Relaxed structures: Pnnm RuSb2(010) on P63/mmc ScAl3C3(0001)

1 cell of RuSb2(010) on 2 of ScAl3C3(0001), with [001] along [2-1-10]; the film is strained by +4.4% and −2.9% in the plane and +0.5% along its normal. The learned potential PET-MAD placed the film on the substrate, for up to three pairs of terminations. DFT then relaxed up to 6 Å on each side of the interface, with the rest of the substrate held and the rest of the film rigid, and the same atoms of each slab alone.

The interface (18 Al, 18 C, 7 Ru, 14 Sb and 6 Sc atoms), relaxed in r2SCAN+rVV10:
63
Lattice="-1.6712 2.8947 0 -5.0137 -2.8947 0 0 0 61.44" pbc="T T F"
Sc -4.892 -2.822 6.851
C -1.578 1.018 7.895
C -3.434 -1.98 8.1
Al -3.439 1.872 8.499
Al -4.92 -0.909 8.746
Al -1.68 0.958 10.614
C -3.342 1.928 10.614
C -5.022 -0.971 10.708
Al -5.012 0.965 10.66
Al -5.014 -0.965 12.677
Al -1.671 -0.965 12.677
C -3.342 -1.93 13.386
C -1.671 0.965 13.386
Sc -3.342 0 14.841
Sc 0 0 14.841
C -5.014 -0.965 16.297
C -1.671 -0.965 16.297
Al -3.342 -1.93 17.006
Al -1.671 0.965 17.006
C -3.342 -1.93 19.014
Al -5.014 -0.965 19.014
Al -1.671 -0.965 19.014
C -1.671 0.965 19.014
Al -3.342 -1.93 21.022
Al -1.671 0.965 21.022
C -5.014 -0.965 21.731
C -1.671 -0.965 21.731
Sc -3.342 0 23.187
Sc 0 0 23.187
C -3.342 -1.93 24.643
C -1.671 0.965 24.643
Al -5.014 -0.965 25.352
Al -1.671 -0.965 25.352
Al -1.67 0.965 27.214
C -5.027 -0.973 27.365
C -3.333 1.935 27.365
Al -5.017 0.963 27.544
Al -5.138 -1.038 29.386
Al -3.273 1.969 29.38
C -5.004 0.97 29.933
C -1.748 0.919 30.103
Sc -3.494 -0.089 31.314
Sb -1.069 1.311 32.197
Ru -3.331 1.934 33.485
Sb -3.973 -0.367 34.462
Sb -2.362 2.494 35.848
Ru -4.966 -0.939 36.788
Sb -4.205 1.427 37.763
Sb -0.871 1.431 39.213
Ru -1.622 -0.931 40.17
Sb -4.047 -0.397 41.133
Sb -0.7 -0.395 42.572
Ru -4.963 -0.932 43.539
Sb -4.205 1.427 44.493
Sb -0.871 1.431 45.944
Ru -1.622 -0.931 46.9
Sb -4.047 -0.397 47.864
Sb -0.7 -0.395 49.303
Ru -4.975 -0.934 50.275
Sb -2.553 -1.466 51.199
Sb -0.886 1.423 52.71
Ru -1.693 -0.971 53.516
Sb -4.033 -0.396 54.659

The strained slab of Pnnm RuSb2(010) alone (7 Ru and 14 Sb atoms), relaxed in r2SCAN+rVV10:
21
Lattice="-1.6712 2.8947 0 -5.0137 -2.8947 0 0 0 35.84" pbc="T T F"
Sb -0.969 1.363 6.803
Ru -3.311 1.94 7.958
Sb -4.126 -0.46 8.746
Sb -2.435 2.448 10.243
Ru -5.04 -0.986 11.188
Sb -4.297 1.371 12.143
Sb -0.962 1.374 13.593
Ru -1.713 -0.988 14.55
Sb -4.138 -0.454 15.513
Sb -0.791 -0.452 16.953
Ru -5.054 -0.989 17.919
Sb -4.297 1.371 18.873
Sb -0.962 1.374 20.324
Ru -1.713 -0.988 21.28
Sb -4.138 -0.454 22.244
Sb -0.791 -0.452 23.683
Ru -5.066 -0.991 24.655
Sb -2.644 -1.523 25.579
Sb -0.977 1.366 27.09
Ru -1.784 -1.028 27.896
Sb -4.124 -0.452 29.039
